Relaxed structures from a DFT study of benzaldehyde adsorbed on bare Cu(111)

They can include metastable forms and reference structures, such as a clean host or a free molecule. Learned potentials proposed many of the starting structures, and made any amorphous part.

A slab (C7Cu64H6O), relaxed in r2SCAN+rVV10 with the first 32 atoms held:
78
Lattice="10.07 0 0 -5.035 8.7209 0 0 0 27" pbc="T T F"
Cu 0 1.454 5
Cu 2.518 1.454 5
Cu 5.035 1.454 5
Cu 7.553 1.454 5
Cu -1.259 3.634 5
Cu 1.259 3.634 5
Cu 3.776 3.634 5
Cu 6.294 3.634 5
Cu -2.518 5.814 5
Cu 0 5.814 5
Cu 2.518 5.814 5
Cu 5.035 5.814 5
Cu -3.776 7.994 5
Cu -1.259 7.994 5
Cu 1.259 7.994 5
Cu 3.776 7.994 5
Cu 1.259 0.727 7.056
Cu 3.776 0.727 7.056
Cu 6.294 0.727 7.056
Cu 8.811 0.727 7.056
Cu 0 2.907 7.056
Cu 2.518 2.907 7.056
Cu 5.035 2.907 7.056
Cu 7.553 2.907 7.056
Cu -1.259 5.087 7.056
Cu 1.259 5.087 7.056
Cu 3.776 5.087 7.056
Cu 6.294 5.087 7.056
Cu -2.518 7.267 7.056
Cu 0 7.267 7.056
Cu 2.518 7.267 7.056
Cu 5.035 7.267 7.056
Cu 2.468 0.006 9.125
Cu 5.001 0.014 9.078
Cu 7.516 0.032 9.088
Cu 10.046 0.005 9.112
Cu 1.221 2.195 9.083
Cu 3.738 2.193 9.081
Cu 6.256 2.217 9.106
Cu 8.766 2.214 9.105
Cu -0.053 4.371 9.1
Cu 2.479 4.389 9.075
Cu 5.008 4.371 9.099
Cu -1.3 6.555 9.09
Cu 1.225 6.563 9.078
Cu 3.744 6.559 9.087
Cu 6.262 6.57 9.134
Cu 7.511 4.377 9.173
Cu -0.042 1.482 11.093
Cu 2.469 1.5 11.115
Cu 4.957 1.452 11.085
Cu 7.49 1.473 11.128
Cu 3.682 3.648 11.088
Cu 1.235 3.657 11.103
Cu -0.003 5.843 11.087
Cu 2.467 5.844 11.122
Cu 4.947 5.831 11.107
Cu -2.536 5.87 11.135
Cu -1.273 8.024 11.113
Cu 1.218 8.019 11.116
Cu 3.705 8.022 11.115
Cu -1.251 3.637 11.213
Cu 6.172 3.632 11.199
Cu -3.859 8.066 11.245
O -3.53 7.901 13.245
C 6.207 5.066 13.279
C -2.583 5.71 13.293
C -2.501 7.15 13.284
C 6.115 3.664 13.413
C -1.412 4.89 13.389
H 5.324 5.687 13.413
C 7.28 2.876 13.471
C -1.514 3.5 13.482
H -0.446 5.372 13.518
H -1.504 7.588 13.479
H 5.148 3.207 13.589
H 7.201 1.81 13.663
H -0.632 2.906 13.69

A slab (C7Cu64H6O), relaxed in r2SCAN+rVV10 with the first 32 atoms held:
78
Lattice="10.07 0 0 -5.035 8.7209 0 0 0 27" pbc="T T F"
Cu 0 1.454 5
Cu 2.518 1.454 5
Cu 5.035 1.454 5
Cu 7.553 1.454 5
Cu -1.259 3.634 5
Cu 1.259 3.634 5
Cu 3.776 3.634 5
Cu 6.294 3.634 5
Cu -2.518 5.814 5
Cu 0 5.814 5
Cu 2.518 5.814 5
Cu 5.035 5.814 5
Cu -3.776 7.994 5
Cu -1.259 7.994 5
Cu 1.259 7.994 5
Cu 3.776 7.994 5
Cu 1.259 0.727 7.056
Cu 3.776 0.727 7.056
Cu 6.294 0.727 7.056
Cu 8.811 0.727 7.056
Cu 0 2.907 7.056
Cu 2.518 2.907 7.056
Cu 5.035 2.907 7.056
Cu 7.553 2.907 7.056
Cu -1.259 5.087 7.056
Cu 1.259 5.087 7.056
Cu 3.776 5.087 7.056
Cu 6.294 5.087 7.056
Cu -2.518 7.267 7.056
Cu 0 7.267 7.056
Cu 2.518 7.267 7.056
Cu 5.035 7.267 7.056
Cu 2.496 0.016 9.087
Cu 5.011 0.008 9.105
Cu 7.509 0.014 9.1
Cu 10.04 0.019 9.079
Cu 1.226 2.202 9.086
Cu 3.736 2.217 9.105
Cu 6.261 2.197 9.083
Cu 8.788 2.196 9.073
Cu -0.034 4.395 9.094
Cu 2.495 4.381 9.129
Cu 4.984 4.371 9.118
Cu 7.517 4.38 9.079
Cu -1.278 6.552 9.109
Cu 3.733 6.559 9.09
Cu 6.259 6.565 9.076
Cu 1.219 6.562 9.169
Cu -0.045 1.476 11.116
Cu 2.461 1.464 11.111
Cu 4.99 1.498 11.088
Cu 7.521 1.509 11.098
Cu -1.333 3.636 11.089
Cu 1.177 3.631 11.096
Cu 6.267 3.653 11.113
Cu -2.598 5.829 11.091
Cu 2.515 5.846 11.133
Cu 5.012 5.864 11.104
Cu -3.816 8.029 11.119
Cu -1.311 8.021 11.13
Cu 3.756 8.055 11.094
Cu 3.749 3.611 11.244
Cu -0.096 5.802 11.205
Cu 1.223 8.096 11.202
O 3.654 3.899 13.264
C 1.088 5.178 13.3
C 3.583 5.167 13.303
C 2.333 5.888 13.307
H 1.115 4.099 13.435
C -0.128 5.88 13.419
C 2.304 7.315 13.409
H 4.496 5.768 13.476
C -0.134 7.29 13.462
H 3.241 7.851 13.537
C 1.092 8.003 13.482
H -1.046 5.334 13.602
H -1.064 7.82 13.643
H 6.122 0.349 13.677

A slab (C7Cu64H6O), relaxed in r2SCAN+rVV10 with the first 32 atoms held:
78
Lattice="10.07 0 0 -5.035 8.7209 0 0 0 27" pbc="T T F"
Cu 0 1.454 5
Cu 2.518 1.454 5
Cu 5.035 1.454 5
Cu 7.553 1.454 5
Cu -1.259 3.634 5
Cu 1.259 3.634 5
Cu 3.776 3.634 5
Cu 6.294 3.634 5
Cu -2.518 5.814 5
Cu 0 5.814 5
Cu 2.518 5.814 5
Cu 5.035 5.814 5
Cu -3.776 7.994 5
Cu -1.259 7.994 5
Cu 1.259 7.994 5
Cu 3.776 7.994 5
Cu 1.259 0.727 7.056
Cu 3.776 0.727 7.056
Cu 6.294 0.727 7.056
Cu 8.811 0.727 7.056
Cu 0 2.907 7.056
Cu 2.518 2.907 7.056
Cu 5.035 2.907 7.056
Cu 7.553 2.907 7.056
Cu -1.259 5.087 7.056
Cu 1.259 5.087 7.056
Cu 3.776 5.087 7.056
Cu 6.294 5.087 7.056
Cu -2.518 7.267 7.056
Cu 0 7.267 7.056
Cu 2.518 7.267 7.056
Cu 5.035 7.267 7.056
Cu 2.484 0.019 9.08
Cu 5 0.028 9.094
Cu 7.519 0.028 9.091
Cu 10.034 0.014 9.088
Cu 1.229 2.2 9.085
Cu 3.751 2.201 9.115
Cu 6.245 2.211 9.143
Cu 8.774 2.198 9.09
Cu -0.026 4.384 9.077
Cu 2.487 4.395 9.119
Cu 5.002 4.366 9.123
Cu 7.508 4.377 9.097
Cu 3.731 6.546 9.124
Cu -1.287 6.561 9.066
Cu 1.241 6.551 9.106
Cu 6.257 6.559 9.082
Cu 2.437 1.445 11.096
Cu -0.055 1.473 11.126
Cu 7.518 1.484 11.131
Cu 1.182 3.638 11.106
Cu -1.278 3.669 11.092
Cu 3.69 3.656 11.128
Cu -2.541 5.872 11.089
Cu -0.071 5.851 11.099
Cu 5.022 5.868 11.106
Cu -3.83 8.025 11.12
Cu -1.322 8.004 11.095
Cu 1.213 8.025 11.092
Cu 3.734 8.042 11.118
Cu 4.973 1.425 11.199
Cu 6.298 3.699 11.203
Cu 2.445 5.894 11.236
C 3.835 3.678 13.32
C 2.572 4.379 13.3
C 5.063 4.414 13.321
O 2.483 5.645 13.265
C 3.894 2.254 13.432
C 6.292 3.739 13.449
H 5.012 5.494 13.438
C 5.119 1.593 13.52
H 2.967 1.698 13.549
C 6.329 2.333 13.505
H 1.665 3.764 13.465
H 7.199 4.308 13.618
H 5.146 0.527 13.713
H 7.271 1.824 13.682

A slab (C7Cu64H6O), relaxed in r2SCAN+rVV10 with the first 32 atoms held:
78
Lattice="10.07 0 0 -5.035 8.7209 0 0 0 27" pbc="T T F"
Cu 0 1.454 5
Cu 2.518 1.454 5
Cu 5.035 1.454 5
Cu 7.553 1.454 5
Cu -1.259 3.634 5
Cu 1.259 3.634 5
Cu 3.776 3.634 5
Cu 6.294 3.634 5
Cu -2.518 5.814 5
Cu 0 5.814 5
Cu 2.518 5.814 5
Cu 5.035 5.814 5
Cu -3.776 7.994 5
Cu -1.259 7.994 5
Cu 1.259 7.994 5
Cu 3.776 7.994 5
Cu 1.259 0.727 7.056
Cu 3.776 0.727 7.056
Cu 6.294 0.727 7.056
Cu 8.811 0.727 7.056
Cu 0 2.907 7.056
Cu 2.518 2.907 7.056
Cu 5.035 2.907 7.056
Cu 7.553 2.907 7.056
Cu -1.259 5.087 7.056
Cu 1.259 5.087 7.056
Cu 3.776 5.087 7.056
Cu 6.294 5.087 7.056
Cu -2.518 7.267 7.056
Cu 0 7.267 7.056
Cu 2.518 7.267 7.056
Cu 5.035 7.267 7.056
Cu 2.487 0.027 9.134
Cu 4.995 0.015 9.09
Cu 7.519 0.023 9.079
Cu 10.037 0.019 9.084
Cu 1.236 2.183 9.112
Cu 3.726 2.185 9.126
Cu 6.261 2.195 9.078
Cu 8.775 2.214 9.09
Cu -0.043 4.393 9.105
Cu 2.481 4.374 9.083
Cu 4.998 4.373 9.081
Cu 7.517 4.397 9.109
Cu 6.269 6.55 9.098
Cu 1.208 6.551 9.099
Cu 3.74 6.569 9.074
Cu -1.297 6.556 9.173
Cu -0.071 1.48 11.114
Cu 5.02 1.484 11.113
Cu 7.511 1.48 11.117
Cu 6.219 3.634 11.088
Cu -1.317 3.655 11.134
Cu 1.223 3.656 11.091
Cu 3.731 3.675 11.115
Cu 2.5 5.835 11.1
Cu 4.945 5.827 11.089
Cu -3.868 8.01 11.101
Cu -1.273 8.045 11.136
Cu 1.257 8.023 11.087
Cu 3.726 8.023 11.121
Cu 2.436 1.516 11.248
Cu -2.635 5.819 11.202
Cu 0.02 5.812 11.208
C 3.75 0.578 13.288
O 2.701 1.301 13.254
C -2.577 7.167 13.287
C -1.321 7.858 13.296
C -2.618 5.763 13.418
C -0.122 7.079 13.383
H -3.482 7.755 13.424
H 4.736 1.045 13.476
C -1.424 5.016 13.472
C -0.173 5.685 13.477
H 0.828 7.594 13.507
H 6.503 5.27 13.598
H -1.463 3.948 13.664
H 0.732 5.123 13.677

A slab (C7Cu64H6O), relaxed in rev-vdW-DF2 with the first 32 atoms held:
78
Lattice="10.204 0 0 -5.102 8.8369 0 0 0 27.3591" pbc="T T F"
Cu 0 1.473 5.066
Cu 2.551 1.473 5.066
Cu 5.102 1.473 5.066
Cu 7.653 1.473 5.066
Cu -1.276 3.682 5.066
Cu 1.276 3.682 5.066
Cu 3.826 3.682 5.066
Cu 6.378 3.682 5.066
Cu -2.551 5.891 5.066
Cu 0 5.891 5.066
Cu 2.551 5.891 5.066
Cu 5.102 5.891 5.066
Cu -3.826 8.1 5.066
Cu -1.276 8.1 5.066
Cu 1.276 8.1 5.066
Cu 3.826 8.1 5.066
Cu 1.276 0.737 7.15
Cu 3.826 0.737 7.15
Cu 6.378 0.737 7.15
Cu 8.928 0.737 7.15
Cu 0 2.946 7.15
Cu 2.551 2.946 7.15
Cu 5.102 2.946 7.15
Cu 7.653 2.946 7.15
Cu -1.276 5.155 7.15
Cu 1.276 5.155 7.15
Cu 3.826 5.155 7.15
Cu 6.378 5.155 7.15
Cu -2.551 7.364 7.15
Cu 0 7.364 7.15
Cu 2.552 7.364 7.15
Cu 5.102 7.364 7.15
Cu 2.515 0.034 9.237
Cu 5.068 0.02 9.206
Cu 7.62 0.023 9.21
Cu 10.165 0.021 9.207
Cu 1.25 2.222 9.239
Cu 3.777 2.223 9.241
Cu 6.346 2.23 9.204
Cu 8.893 2.231 9.21
Cu -0.036 4.434 9.207
Cu 2.515 4.438 9.213
Cu 5.067 4.435 9.21
Cu 7.617 4.438 9.215
Cu -1.313 6.644 9.218
Cu 1.24 6.646 9.21
Cu 3.79 6.649 9.211
Cu 6.343 6.643 9.21
Cu -3.891 8.113 11.245
Cu -1.301 8.116 11.246
Cu -0.062 1.496 11.268
Cu 5.084 1.497 11.251
Cu 7.612 1.498 11.28
Cu -1.322 3.705 11.271
Cu 1.226 3.721 11.267
Cu 3.788 3.724 11.269
Cu 6.332 3.702 11.27
Cu -2.604 5.909 11.278
Cu -0.033 5.906 11.267
Cu 2.509 5.919 11.278
Cu 5.047 5.912 11.266
Cu 1.243 8.123 11.263
Cu 3.777 8.124 11.279
Cu 2.496 1.512 11.384
O 2.576 1.368 13.574
C 3.586 0.712 13.897
H 4.572 1.223 14.008
H -3.673 7.928 13.973
C -2.735 7.384 14.114
C -1.525 8.109 14.143
H 6.547 5.441 14.276
C -2.721 6.002 14.295
C -0.311 7.43 14.368
H 0.624 7.995 14.375
C -1.507 5.334 14.498
C -0.302 6.049 14.537
H -1.498 4.25 14.62
H 0.641 5.521 14.685

A slab (C7Cu64H6O), relaxed in vdW-DF2 with the first 32 atoms held:
78
Lattice="10.6168 0 0 -5.3084 9.1944 0 0 0 28.4661" pbc="T T F"
Cu 0 1.533 5.271
Cu 2.655 1.533 5.271
Cu 5.308 1.533 5.271
Cu 7.963 1.533 5.271
Cu -1.327 3.831 5.271
Cu 1.327 3.831 5.271
Cu 3.981 3.831 5.271
Cu 6.636 3.831 5.271
Cu -2.655 6.13 5.271
Cu 0 6.13 5.271
Cu 2.655 6.13 5.271
Cu 5.308 6.13 5.271
Cu -3.981 8.428 5.271
Cu -1.327 8.428 5.271
Cu 1.327 8.428 5.271
Cu 3.981 8.428 5.271
Cu 1.327 0.766 7.439
Cu 3.981 0.766 7.439
Cu 6.636 0.766 7.439
Cu 9.289 0.766 7.439
Cu 0 3.065 7.439
Cu 2.655 3.065 7.439
Cu 5.308 3.065 7.439
Cu 7.963 3.065 7.439
Cu -1.327 5.363 7.439
Cu 1.327 5.363 7.439
Cu 3.981 5.363 7.439
Cu 6.636 5.363 7.439
Cu -2.655 7.662 7.439
Cu 0 7.662 7.439
Cu 2.655 7.662 7.439
Cu 5.308 7.662 7.439
Cu 2.629 0.018 9.588
Cu 5.289 0.016 9.58
Cu 7.942 0.016 9.588
Cu 10.592 0.015 9.588
Cu 1.304 2.312 9.593
Cu 3.956 2.313 9.592
Cu 6.615 2.314 9.585
Cu 9.267 2.312 9.588
Cu -0.022 4.609 9.585
Cu 2.632 4.611 9.59
Cu 5.285 4.611 9.589
Cu 7.939 4.609 9.587
Cu -1.35 6.907 9.585
Cu 1.306 6.91 9.585
Cu 3.959 6.91 9.588
Cu 6.612 6.909 9.586
Cu -0.026 1.547 11.747
Cu 5.292 1.549 11.733
Cu 7.941 1.547 11.749
Cu -1.349 3.844 11.739
Cu 1.305 3.847 11.744
Cu 3.961 3.848 11.747
Cu 6.614 3.845 11.745
Cu -2.679 6.142 11.734
Cu -0.015 6.14 11.732
Cu 2.635 6.145 11.745
Cu 5.285 6.144 11.745
Cu -4.008 8.441 11.733
Cu -1.345 8.444 11.712
Cu 1.308 8.444 11.737
Cu 3.958 8.443 11.748
Cu 2.629 1.551 11.752
O 2.678 1.263 15.003
C 3.745 0.674 15.137
H -3.519 7.983 15.144
H 4.699 1.242 15.182
H 7.399 5.507 15.25
C -2.531 7.545 15.21
C -1.408 8.398 15.23
C -1.063 5.618 15.344
C -2.356 6.163 15.269
C -0.116 7.844 15.31
H 0.747 8.502 15.316
H -0.931 4.544 15.379
H 1.052 6.035 15.413
C 0.057 6.459 15.364

The free adsorbate (C7H6O), relaxed in rev-vdW-DF2:
14
C7H6O
O 3.174 -0.499 0.052
C 2.321 0.359 -0.085
C 0.864 0.122 -0.03
C 0.356 -1.166 0.194
C -1.017 -1.368 0.243
C -1.891 -0.289 0.07
C -1.391 0.994 -0.155
C -0.014 1.198 -0.204
H 2.609 1.428 -0.269
H 1.06 -1.99 0.326
H -1.418 -2.368 0.418
H -2.969 -0.452 0.11
H -2.076 1.832 -0.29
H 0.392 2.198 -0.379

The free adsorbate (C7H6O), relaxed in vdW-DF2:
14
C7H6O
O 3.192 -0.494 0.05
C 2.332 0.364 -0.086
C 0.869 0.123 -0.03
C 0.356 -1.169 0.195
C -1.022 -1.371 0.244
C -1.899 -0.29 0.07
C -1.397 0.997 -0.155
C -0.016 1.202 -0.205
H 2.616 1.422 -0.268
H 1.049 -1.99 0.327
H -1.418 -2.364 0.418
H -2.969 -0.452 0.109
H -2.076 1.829 -0.29
H 0.383 2.195 -0.378
